Relaxed structures: Ta(110) on LiF(001) (rock salt structure)

The metal film is strained to fit the substrate, and the learned potential PET-MAD placed it. DFT then relaxed the substrate's upper half and the film's two nearest planes, with the rest of the film rigid.

The substrate's slab alone (50 F and 50 Li atoms), relaxed in r2SCAN+rVV10:
100
Lattice="-5.619 0 0 -2.8095 -14.0475 0 0 0 28.9348" pbc="T T F"
F -7.024 -12.641 5.5
F -4.215 -12.641 5.5
F -7.024 -9.831 5.5
F -4.215 -9.831 5.5
F -4.215 -7.022 5.5
F -1.405 -7.022 5.5
F -4.215 -4.212 5.5
F -1.405 -4.212 5.5
F -4.215 -1.403 5.5
F -1.405 -1.403 5.5
Li -5.619 -14.045 5.559
Li -2.809 -14.045 5.559
Li -5.619 -11.235 5.559
Li -2.809 -11.235 5.559
Li -5.619 -8.426 5.559
Li -2.809 -8.426 5.559
Li -5.619 -5.616 5.559
Li -2.809 -5.616 5.559
Li -5.619 -2.807 5.559
Li -2.809 -2.807 5.559
F -5.619 -14.046 7.512
F -2.809 -14.046 7.512
Li -7.023 -12.641 7.5
Li -4.214 -12.641 7.5
F -5.619 -11.236 7.512
F -2.809 -11.236 7.512
Li -7.023 -9.831 7.5
Li -4.214 -9.831 7.5
F -5.619 -8.427 7.512
F -2.809 -8.427 7.512
Li -4.214 -7.022 7.5
Li -1.404 -7.022 7.5
F -5.619 -5.617 7.512
F -2.809 -5.617 7.512
Li -4.214 -4.212 7.5
Li -1.404 -4.212 7.5
F -5.619 -2.808 7.512
F -2.809 -2.808 7.512
Li -4.214 -1.403 7.5
Li -1.404 -1.403 7.5
F -7.024 -12.643 9.497
F -4.214 -12.643 9.497
Li -5.619 -11.238 9.497
Li -2.809 -11.238 9.497
F -7.024 -9.833 9.497
F -4.214 -9.833 9.497
Li -5.619 -8.428 9.497
Li -2.809 -8.428 9.497
F -4.214 -7.024 9.497
F -1.405 -7.024 9.497
Li -5.619 -5.619 9.497
Li -2.809 -5.619 9.497
F -4.214 -4.214 9.497
F -1.405 -4.214 9.497
Li -5.619 -2.809 9.497
Li -2.809 -2.809 9.497
F -4.214 -1.405 9.497
F -1.405 -1.405 9.497
Li -2.809 0 9.497
Li 0 0 9.497
Li -7.027 -12.646 11.489
Li -4.217 -12.646 11.489
F -5.622 -11.241 11.477
F -2.812 -11.241 11.477
Li -7.027 -9.836 11.489
Li -4.217 -9.836 11.489
F -5.622 -8.431 11.477
F -2.812 -8.431 11.477
Li -4.217 -7.027 11.489
Li -1.408 -7.027 11.489
F -5.622 -5.622 11.477
F -2.812 -5.622 11.477
Li -4.217 -4.217 11.489
Li -1.408 -4.217 11.489
F -5.622 -2.812 11.477
F -2.812 -2.812 11.477
Li -4.217 -1.408 11.489
Li -1.407 -1.408 11.489
F -2.812 -0.003 11.477
F -0.003 -0.003 11.477
Li -5.623 -11.24 13.426
Li -2.814 -11.24 13.426
Li -5.623 -8.43 13.426
Li -2.814 -8.43 13.426
Li -5.623 -5.621 13.426
Li -2.814 -5.621 13.426
Li -5.623 -2.811 13.426
Li -2.814 -2.811 13.426
Li -2.814 -0.002 13.426
Li -0.004 -0.002 13.426
F -7.026 -12.649 13.485
F -4.216 -12.649 13.485
F -7.026 -9.84 13.485
F -4.216 -9.84 13.485
F -4.216 -7.03 13.485
F -1.407 -7.03 13.485
F -4.216 -4.221 13.485
F -1.407 -4.221 13.485
F -4.216 -1.411 13.485
F -1.407 -1.411 13.485

The strained film alone (40 Ta atoms), relaxed in r2SCAN+rVV10:
40
Lattice="-5.619 0 0 -2.8095 -14.0475 0 0 0 28.9348" pbc="T T F"
Ta -4.395 -13.117 15.944
Ta -7.486 -11.712 15.944
Ta -4.957 -10.307 15.944
Ta -2.429 -8.902 15.944
Ta -5.519 -7.497 15.944
Ta -2.991 -6.093 15.944
Ta -6.081 -4.688 15.944
Ta -3.552 -3.283 15.944
Ta -1.024 -1.879 15.944
Ta -4.114 -0.474 15.944
Ta -2.851 -13.819 18.119
Ta -5.941 -12.414 18.119
Ta -3.413 -11.009 18.119
Ta -6.503 -9.605 18.119
Ta -3.975 -8.2 18.119
Ta -1.446 -6.795 18.119
Ta -4.537 -5.39 18.119
Ta -2.008 -3.986 18.119
Ta -5.099 -2.581 18.119
Ta -2.57 -1.176 18.119
Ta -4.395 -13.116 20.391
Ta -7.486 -11.711 20.391
Ta -4.957 -10.306 20.391
Ta -2.429 -8.902 20.391
Ta -5.519 -7.497 20.391
Ta -2.991 -6.092 20.391
Ta -6.081 -4.687 20.391
Ta -3.553 -3.283 20.391
Ta -1.024 -1.878 20.391
Ta -4.114 -0.473 20.391
Ta -2.85 -13.818 22.721
Ta -5.941 -12.414 22.721
Ta -3.412 -11.009 22.721
Ta -6.502 -9.604 22.721
Ta -3.974 -8.199 22.721
Ta -1.445 -6.795 22.721
Ta -4.536 -5.39 22.721
Ta -2.007 -3.985 22.721
Ta -5.098 -2.58 22.721
Ta -2.569 -1.175 22.721
